Relaxed structures: amorphous Ge36Ag21Sb12Te31

A learned potential made each cell by melting and quenching, and DFT then relaxed it at 0 K.

A cell of the glass, with its volume free (Ag20Ge35Sb12Te30), relaxed in r2SCAN+rVV10:
97
Lattice="13.7379 0 0 0 13.7379 0 0 0 13.7379" pbc="T T T"
Te 2.747 6.355 0.015
Ge 2.588 8.972 0.097
Ge 1.946 12.483 0.07
Ge 4.869 9.896 0.182
Ag 10.834 4.356 0.274
Ge 4.433 12.298 0.365
Te 12.713 8.098 0.585
Ag 0.56 10.369 0.628
Ag 0.212 5.626 1.031
Ag 10.826 1.665 1.41
Sb 1.293 2.979 1.673
Sb 8.151 13.133 1.867
Ge 12.456 11.569 1.975
Te 6.206 8.852 2.237
Te 9.304 6.469 2.445
Sb 12.42 3.75 2.472
Ge 5.485 12.965 2.463
Sb 8.248 2.206 2.717
Te 5.088 1.85 2.81
Te 4.759 5.36 3.092
Sb 11.694 9.197 3.119
Sb 10.649 13.174 3.32
Ag 2.4 10.123 3.352
Te 0.892 12.421 3.383
Ge 4.021 8.051 3.556
Sb 8.449 9.758 3.805
Ge 2.21 1.824 3.983
Ge 7.421 5.477 4.18
Ge 4.709 11.342 4.21
Ag 10.824 2.072 4.288
Ag 13.689 5.523 4.312
Te 0.361 8.274 4.29
Ag 10.771 5.111 4.54
Sb 2.764 4.461 5
Ag 8.471 0.514 5.402
Ge 5.908 1.318 5.379
Ag 8.566 3.398 5.354
Ge 7.496 7.742 5.449
Te 13.552 1.69 5.464
Te 7.199 11.603 5.512
Te 11.277 11.091 5.649
Te 3.936 13.299 5.896
Te 4.977 8.354 6.017
Ag 13.674 12.578 6.034
Ge 12.793 4.137 6.376
Ge 4.638 3.17 6.49
Te 11.043 7.006 6.738
Ge 12.973 8.969 6.719
Ag 3.783 6.094 7.114
Ge 10.411 3.464 7.153
Te 6.731 4.609 7.163
Ge 9.006 8.543 7.32
Ag 1.594 0.617 7.469
Te 10.56 0.739 7.513
Te 1.594 11.097 7.678
Ge 9.502 11.055 7.707
Te 1.24 7.394 7.91
Te 6.94 0.35 8.608
Sb 0.423 4.653 8.65
Te 3.257 2.544 8.661
Te 5.51 10.366 8.814
Ge 3.713 12.492 8.793
Ag 13.507 12.707 9.04
Ge 9.642 4.532 9.359
Ag 6.716 2.939 9.521
Te 13.678 1.722 9.725
Te 11.463 10.962 9.736
Ge 9.266 0.404 9.828
Te 4.329 6.081 9.832
Te 8.601 7.897 9.842
Ag 7.239 5.568 9.934
Sb 11.972 5.627 10.329
Ag 4.835 1.03 10.457
Ge 0.616 7.771 10.462
Ag 11.798 8.348 10.518
Ge 4.426 8.65 10.466
Ge 7.578 10.319 10.846
Ge 9.738 2.578 10.857
Te 1.876 11.905 11.169
Ge 1.85 5.666 11.26
Ge 2.266 9.344 11.394
Ag 9.693 12.184 11.449
Ge 12.021 2.333 11.695
Ag 1.685 3.003 11.708
Ge 6.386 3.995 11.947
Te 5.92 12.712 11.97
Ge 6.161 8.745 12.183
Ge 13.118 4.452 12.489
Te 4.317 2.599 12.742
Ge 10.443 8.257 12.753
Ge 8.232 13.733 12.926
Sb 8.523 2.733 13.203
Te 12.267 0.238 13.291
Sb 6.438 6.344 13.415
Ge 1.072 1.082 13.503
Ge 9.148 6.215 13.482
Te 9.325 10.512 13.615

A cell of the glass, with its volume free (Ag22Ge37Sb12Te32), relaxed in r2SCAN+rVV10:
103
Lattice="14.0512 0 0 0 14.0512 0 0 0 14.0512" pbc="T T T"
Ge 6.352 0.26 0.122
Te 9.932 5.168 0.204
Ge 4.445 6.125 0.187
Te 2.258 1.335 0.261
Te 3.039 9.669 0.499
Ge 11.377 1.155 0.577
Te 13.317 7.182 0.785
Ag 0.375 11.39 0.935
Ag 6.864 6.435 0.988
Ag 10.324 12.606 1.078
Ge 8.495 10.76 1.225
Ge 4.83 1.941 1.277
Ge 9.473 7.542 1.362
Te 6.242 12.195 1.622
Te 2.579 5.095 1.822
Sb 11.984 10.523 1.993
Ge 12.798 13.359 2.049
Ge 7.298 8.743 2.12
Ag 1.864 7.788 2.208
Ge 0.872 1.697 2.574
Ge 9.548 2.512 2.626
Sb 12.284 5.187 2.648
Ag 12.366 2.364 2.682
Ag 4.535 9.052 2.703
Te 6.779 4.144 2.8
Sb 1.617 13.11 2.853
Te 9.312 14.003 3.379
Te 4.471 0.46 3.535
Ge 10.301 6.82 3.527
Ge 4.253 4.4 3.867
Ag 6.769 13.069 4.339
Ge 6.868 7.795 4.435
Ge 11.813 13.695 4.425
Ge 8.275 5.747 4.466
Te 0.313 8.378 4.461
Sb 2.635 2.32 4.7
Sb 4.246 6.959 4.679
Ge 12.2 10.011 4.666
Te 9.022 10.791 4.772
Ge 13.514 5.879 4.894
Te 4.602 10.789 4.943
Ge 9.6 2.444 5.537
Ge 10.373 8.517 5.457
Te 12.308 2.116 5.623
Te 1.312 12.948 5.759
Te 1.503 4.903 6.103
Ag 12.74 12.025 6.163
Ge 6.262 9.239 6.377
Ge 9.437 4.777 6.454
Te 5.86 3.133 6.561
Ge 2.306 10.51 6.567
Ag 1.912 7.716 6.753
Sb 11.781 6.021 6.981
Ge 7.846 11.037 7.11
Te 6.824 13.512 7.189
Ge 9.035 0.969 7.534
Sb 4.594 7.42 7.529
Ag 3.326 2.645 7.573
Sb 10.939 13.169 7.941
Ag 10.976 8.472 8.039
Ge 5.932 5.086 8.191
Ag 13.103 1.358 8.253
Te 13.492 9.95 8.328
Ge 3.092 0.266 8.63
Te 8.399 5.818 8.64
Te 3.678 11.653 8.662
Sb 12.702 4.153 9.039
Sb 9.684 10.792 8.968
Ge 0.944 7.812 9.12
Ag 13.422 12.636 9.118
Te 2.266 4.237 9.704
Te 8.728 1.824 10.142
Ag 7.018 13.428 10.122
Te 0.951 0.518 10.226
Ag 11.404 0.481 10.4
Ge 4.681 4.941 10.367
Ge 13.496 6.315 10.499
Te 4.853 0.972 10.558
Ge 10.588 3.732 10.67
Ag 12.201 10.581 10.696
Te 4.979 7.499 10.85
Te 11.219 7.625 10.857
Ge 1.862 8.906 11.137
Ge 2.874 11.191 11.224
Ge 8.688 11.916 11.249
Te 5.605 10.826 11.546
Ge 9.377 5.772 11.63
Ag 0.461 12.317 11.773
Ag 1.42 2.845 12.033
Ag 7.3 7.181 12.249
Te 12.339 2.477 12.327
Te 11.082 12.543 12.307
Ge 4.835 13.246 12.557
Sb 8.548 9.678 12.745
Te 4.949 3.854 12.777
Sb 0.632 5.523 12.831
Te 13.901 9.779 12.754
Ge 2.754 7.399 12.856
Ag 7.529 4.191 13.411
Ag 2.578 12.636 13.708
Te 8.643 1.601 13.863
Ge 11.014 8.887 13.99
Ag 5.849 9.366 14.008

A cell of the glass, with its volume free (Ag20Ge35Sb12Te30), relaxed in r2SCAN+rVV10:
97
Lattice="13.8342 0 0 0 13.8342 0 0 0 13.8342" pbc="T T T"
Te 5.324 1.041 0.064
Sb 12.075 0.745 0.253
Ag 11.778 11.745 0.328
Te 8.954 1.054 0.454
Te 9.205 7.382 0.484
Sb 3.644 10.617 0.524
Te 1.309 0.289 0.905
Ge 6.703 8.13 0.977
Te 13.763 9.78 1.012
Ge 3.087 5.059 1.092
Ge 5.407 6.011 1.109
Ge 9.104 4.72 1.296
Ge 5.127 12.625 1.509
Ag 11.018 9.322 1.692
Sb 13.814 3.336 1.987
Ge 0.889 5.872 2.019
Sb 7.659 12.008 2.351
Ag 3.207 7.2 2.734
Te 11.353 4.479 2.803
Ge 4.177 9.452 2.843
Te 11.49 13.469 2.848
Te 3.714 3.171 2.876
Ge 0.72 11.145 3.217
Ag 8.005 1.3 3.263
Ge 5.781 4.822 3.286
Sb 6.778 9.435 3.258
Ge 8.051 3.86 3.515
Te 3.952 13.318 3.833
Ge 0.151 13.584 3.883
Ag 10.615 2.089 4.074
Te 0.871 6.885 4.439
Te 10.839 9.148 4.433
Ge 2.935 10.848 4.363
Ag 11.906 6.606 4.58
Ag 1.787 4.141 4.66
Ge 13.236 10.041 4.989
Sb 6.798 13.069 4.981
Te 4.83 6.382 5.248
Te 13.566 2.295 5.322
Te 9.01 5.574 5.311
Ag 7.248 7.699 5.324
Te 12.601 12.502 6.077
Te 5.773 2.205 6.409
Sb 9.593 12.523 6.543
Ag 3.413 10.039 6.736
Te 9.958 1.53 6.754
Ge 5.846 11.097 6.808
Sb 12.439 4.808 6.985
Ge 2.562 3.795 7.108
Te 2.72 13.534 7.082
Ge 5.684 4.766 7.193
Te 8.065 9.547 7.15
Ge 0.518 9.556 7.213
Ge 1.197 1.764 7.505
Ge 8.065 4.691 7.604
Te 11.72 9.233 8.16
Ge 7.813 2.198 8.27
Ge 0.952 5.221 8.278
Ge 11.315 6.703 8.542
Ag 1.696 11.419 8.541
Ag 11.441 2.821 8.731
Ge 1.187 7.655 8.674
Ag 4.581 1.062 8.811
Te 3.826 8.071 8.787
Ag 12.994 12.506 8.843
Te 6.589 12.663 8.974
Ge 8.914 6.414 9.132
Sb 4.23 3.9 9.211
Ge 10.482 12.259 9.185
Ag 4.735 10.599 9.591
Sb 0.058 1.295 9.901
Sb 7.642 8.834 9.938
Ge 13.437 4.066 9.961
Ge 2.752 0.767 10.644
Te 10.01 0.553 10.652
Ge 0.15 11.056 10.747
Ag 3.217 5.876 10.833
Ge 11.957 5.914 10.796
Ge 0.252 8.543 10.824
Sb 10.198 10.047 10.773
Te 9.749 4.407 10.86
Te 2.766 11.947 11.176
Ag 5.667 13.618 11.453
Ag 12.392 13.126 11.656
Ag 8.109 6.541 11.827
Ge 12.071 7.897 12.286
Ge 8.181 13.248 12.295
Te 2.24 7.833 12.493
Te 5.976 4.856 12.619
Ge 2.687 4.073 12.667
Te 5.869 9.701 12.873
Ge 2.836 1.57 13.016
Te 0.012 3.994 12.99
Ag 8.305 3.422 13.099
Ag 0.648 11.938 13.175
Te 9.264 10.935 13.414
Ge 0.059 6.858 13.712

A cell of the glass, with its volume free (Ag22Ge37Sb12Te32), relaxed in r2SCAN+rVV10:
103
Lattice="13.9928 0 0 0 13.9928 0 0 0 13.9928" pbc="T T T"
Te 2.789 13.4 0.079
Te 3.089 9.375 0.341
Ge 9.586 5.504 0.548
Te 2.222 5.014 0.576
Sb 5.702 13.897 0.947
Ge 13.462 1.862 1.023
Te 10.463 9.959 1.304
Ag 8.809 3.058 1.468
Ge 4.455 2.173 1.603
Ag 4.13 7.101 1.612
Ag 12.526 11.735 1.79
Te 6.311 4.125 1.87
Te 11.544 0.311 1.984
Ge 1.464 0.712 1.959
Te 6.743 8.265 2.058
Sb 13.362 4.248 2.17
Te 0.267 7.865 2.61
Ge 5.348 11.121 2.686
Ag 9.092 11.972 2.726
Te 7.932 0.578 2.756
Ge 9.98 6.336 2.85
Ge 11.615 8.195 2.88
Ge 0.741 12.475 3.088
Te 10.752 3.891 3.54
Ag 3.017 1.924 3.678
Te 3.461 12.908 3.845
Ge 7.929 7.093 4.12
Te 3.655 9.27 4.096
Ge 1.052 9.997 4.117
Te 3.784 5.884 4.269
Ag 5.772 1.163 4.458
Te 0.701 3.228 4.564
Ag 0.937 6.119 4.778
Sb 7.118 11.411 4.837
Sb 10.971 12.013 5.086
Ge 8.819 9.208 5.197
Ge 4.399 3.463 5.257
Sb 11.58 9.075 5.382
Te 13.73 12.864 5.66
Te 7.127 3.875 5.821
Ag 6.026 6.595 5.827
Te 10.387 0.846 6.125
Ag 13.054 1.707 6.114
Ge 11.572 6.372 6.228
Ag 10.954 3.747 6.253
Sb 5.668 9.286 6.318
Ag 2.671 7.599 6.446
Sb 3.532 13.911 6.507
Ge 0.497 10.401 6.689
Ag 6.339 13.342 6.671
Ge 7.051 1.724 7.38
Te 0.094 6.485 7.489
Ge 3.399 3.882 7.555
Ag 1.519 1.407 7.703
Ge 10.385 11.264 7.661
Sb 8.348 9.504 7.847
Te 2.528 11.689 7.97
Te 9.542 6.944 8.129
Ge 0.918 3.954 8.241
Ag 7.056 5.558 8.264
Ge 12.441 9.984 8.296
Te 4.276 6.262 8.391
Ag 4 9.374 8.462
Ge 10.038 13.673 8.565
Te 10.713 3.68 8.928
Ag 13.099 2.216 8.969
Ge 8.813 1.842 9.195
Te 5.216 2.723 9.199
Te 6.131 12.386 9.365
Te 12.534 13.569 9.644
Sb 2.148 0.242 10.159
Ge 12.062 8.361 10.223
Te 1.847 9.322 10.318
Ge 4.781 0.39 10.419
Ag 13.405 10.951 10.477
Te 5.689 8.78 10.73
Ag 10.64 6.13 10.754
Sb 0.759 4.442 10.869
Te 7.814 5.121 11.043
Te 10.159 10.076 11.054
Ag 4.908 6.131 11.215
Ge 8.157 2.466 11.547
Ag 12.174 3.692 11.59
Ag 2.183 11.879 11.585
Sb 8.017 12.919 11.571
Ge 1.796 2.214 11.918
Ge 2.513 6.047 12.121
Ag 5.614 3.595 12.181
Ge 7.986 8.918 12.17
Ge 4.469 10.61 12.315
Ge 6.291 0.895 12.425
Ge 12.323 13.539 12.379
Ge 13.485 1.709 12.59
Ge 1.392 8.162 12.647
Ge 12.911 8.808 12.7
Sb 10.234 2.466 13.161
Te 13.761 11.449 13.232
Te 11.868 6.073 13.305
Ge 3.531 2.98 13.459
Te 7.071 11.079 13.541
Ge 10.14 13.791 13.608
Ge 5.537 5.792 13.844
Ge 7.752 6.99 13.813

A cell of the glass, with its volume free (Ag20Ge35Sb12Te30), relaxed in r2SCAN+rVV10:
97
Lattice="13.8148 0 0 0 13.8148 0 0 0 13.8148" pbc="T T T"
Te 11.406 11.833 0.02
Te 6.64 3.097 0.201
Ge 12.637 6.254 0.521
Te 5.335 12.551 0.463
Ag 0.395 2.573 0.599
Te 10.189 5.332 0.705
Sb 2.784 7.517 0.903
Ge 0.921 12.005 1.002
Sb 9.31 10.417 1.393
Ag 7.323 0.742 1.603
Ge 3.316 4.947 1.569
Te 6.789 7.839 1.582
Te 10.222 1.064 2.035
Te 3.397 11.196 2.07
Te 0.326 0.431 2.265
Ge 1.212 4.009 2.739
Sb 3.967 1.675 2.822
Ge 13.167 11.076 2.857
Ag 8.555 2.919 3.09
Te 13.335 6.062 3.066
Sb 11.219 9.093 3.132
Ge 10.728 4.76 3.461
Ge 4.437 4.236 3.637
Ge 6.082 10.629 3.728
Ag 3.107 7.414 3.827
Te 6.181 0.552 4.126
Te 6.95 4.816 4.129
Te 1.292 9.645 4.069
Ag 9.254 0.229 4.645
Ag 4.129 12.301 4.569
Sb 2.156 0.5 4.736
Te 9.645 6.939 4.755
Te 12.248 12.725 4.772
Te 12.567 2.863 5.122
Te 5.38 8.362 5.1
Ge 10.69 10.672 5.275
Sb 2.434 4.458 5.366
Te 8.214 11.569 5.433
Ag 7.714 2.423 5.838
Ge 10.413 1.797 6.34
Ag 11.241 5.262 6.34
Ge 2.122 7.151 6.475
Ge 4.46 10.564 6.488
Ag 7.986 5.203 6.671
Ag 0.262 1.246 6.807
Te 3.743 2.093 6.759
Sb 1.882 9.923 6.837
Ag 4.808 13.226 7.154
Te 13.317 6.85 7.31
Ag 0.061 4.051 7.384
Sb 7.363 7.877 7.604
Sb 1.124 12.607 7.759
Te 11.015 10.092 7.869
Te 7.205 0.548 8.076
Te 9.809 3.703 8.135
Ag 8.246 10.625 8.221
Sb 11.572 0.566 8.444
Ge 3.127 6.975 8.726
Ge 5.719 10.446 8.697
Te 6.133 4.432 8.805
Ge 2.299 2.652 8.916
Ge 12.579 11.985 8.966
Ge 5.31 7.972 9.295
Ge 3.331 13.043 9.291
Ge 3.588 4.688 9.38
Ag 13.674 2.13 9.503
Te 9.237 7.034 9.595
Ag 9.308 13.553 9.747
Ge 6.101 2.043 9.927
Ge 13.074 7.075 9.956
Ge 3.72 1.331 10.506
Ge 4.096 11.075 10.526
Ge 1.589 7.534 10.577
Te 1.616 10.127 10.61
Te 12.577 4.543 10.772
Ag 11.31 1.501 11.092
Ag 11.628 11.281 11.165
Sb 11.3 8.561 11.382
Ag 9.829 3.959 11.482
Ge 5.742 6.834 11.503
Te 7.814 10.121 11.646
Ge 7.821 2.372 11.721
Ge 4.054 5.037 11.746
Ge 8.067 5.952 11.678
Te 0.353 0.977 12.085
Te 7.987 13.542 12.182
Ag 0.382 12.022 12.261
Ge 2.064 6.181 12.523
Ge 5.391 10.503 12.616
Ge 3.07 0.941 12.916
Ge 0.173 4.673 13.045
Ge 10.331 0.363 13.213
Sb 8.925 8.091 13.404
Ge 4.015 3.335 13.501
Ge 5.067 8.179 13.499
Ag 11.226 2.831 13.739
Te 13.049 8.737 13.727

A cell of the glass, with its volume free (Ag22Ge37Sb12Te32), relaxed in r2SCAN+rVV10:
103
Lattice="14.0726 0 0 0 14.0726 0 0 0 14.0726" pbc="T T T"
Ag 13.862 5.894 0.342
Ge 2.112 4.681 0.522
Ag 10.498 2.201 0.725
Ag 6.588 9.187 0.734
Te 5.25 11.628 0.76
Ag 8.037 11.532 1.09
Te 1.471 2.164 1.368
Ge 10.275 12.728 1.362
Sb 1.008 12.05 1.545
Ag 7.636 2.113 1.711
Ge 8.99 6.171 1.695
Ge 13.222 10.121 1.837
Te 12.634 3.68 1.925
Ag 9.277 8.884 1.946
Ge 3.67 9.239 2.143
Ge 13.83 7.704 2.18
Ge 3.206 5.858 2.536
Ag 5.362 7.241 2.56
Ge 5.54 1.278 2.963
Te 9.581 0.647 3.215
Ge 10.868 5.26 3.195
Te 11.106 10.902 3.164
Ge 5.468 12.826 3.167
Ge 3.144 1.942 3.472
Te 13.691 13.936 3.605
Te 7.224 5.523 3.707
Te 1.849 7.833 3.747
Ge 7.482 11.337 3.725
Te 3.196 11.653 3.918
Ge 11.723 2.066 4.122
Te 12.153 7.294 4.226
Ge 8.276 7.971 4.207
Ge 3.212 4.277 4.472
Te 0.572 4.337 4.811
Te 5.981 9.32 4.754
Ge 1.732 0.556 5.041
Sb 10.224 4.036 5.442
Ge 12.001 12.525 5.457
Ag 8.061 0.143 5.638
Te 5.778 1.647 5.637
Te 13.518 10.286 5.698
Te 8.823 11.639 6.243
Ge 2.939 12.819 6.341
Ge 13.828 6.359 6.42
Ge 0.665 2.283 6.511
Te 9.437 7.684 6.624
Ag 7.987 3.009 6.74
Ge 3.594 4.973 6.944
Ag 5.467 13.192 6.853
Te 3.16 9.198 7.026
Ag 11.157 9.842 7.089
Ge 12.139 4.624 7.217
Ge 6.415 10.72 7.246
Sb 6.33 5.319 7.351
Ge 1.065 11.513 7.422
Ag 1.968 6.774 7.844
Te 13.382 13.608 7.864
Ag 12.677 2.268 8.021
Te 2.896 2.539 7.974
Te 9.879 1.417 8.184
Ge 7.385 8.419 8.153
Ag 4.942 7.555 8.346
Ag 8.033 13.374 8.418
Ag 0.711 4.155 9.063
Te 10.586 5.438 9.217
Ge 2.12 10.142 9.327
Te 5.994 0.856 9.623
Te 11.33 10.451 9.768
Te 2.754 12.792 9.891
Sb 6.597 4.859 10.176
Sb 0.517 6.697 10.227
Sb 7.293 11.312 10.21
Ge 12.544 12.765 10.227
Ag 11.856 7.605 10.295
Ag 13.937 9.446 10.494
Sb 8.671 8.732 10.586
Ge 9.655 1.882 10.753
Te 13.428 2.211 10.891
Ag 2.2 2.335 10.866
Te 4.519 8.822 10.86
Ge 11.242 3.741 11.177
Sb 3.904 4.537 11.152
Ge 0.559 11.891 11.316
Ge 6.602 7.287 11.416
Ge 7.321 2.274 11.616
Ge 10.834 13.956 11.626
Sb 5.178 13.147 11.696
Ge 8.995 12.341 12.016
Ag 0.545 4.508 12.106
Sb 2.68 6.984 12.089
Te 3.344 1.034 13.134
Te 11.544 7.22 13.128
Ag 14.016 8.478 13.219
Te 7.555 0.101 13.386
Ge 13.698 12.812 13.434
Ag 11.487 4.493 13.549
Sb 9.784 10.098 13.453
Ge 12.447 10.584 13.599
Sb 4.571 3.673 13.79
Te 6.177 6.661 13.914
Ge 11.756 0.155 13.956
Te 2.183 9.895 13.957
Te 8.615 4.062 14.062
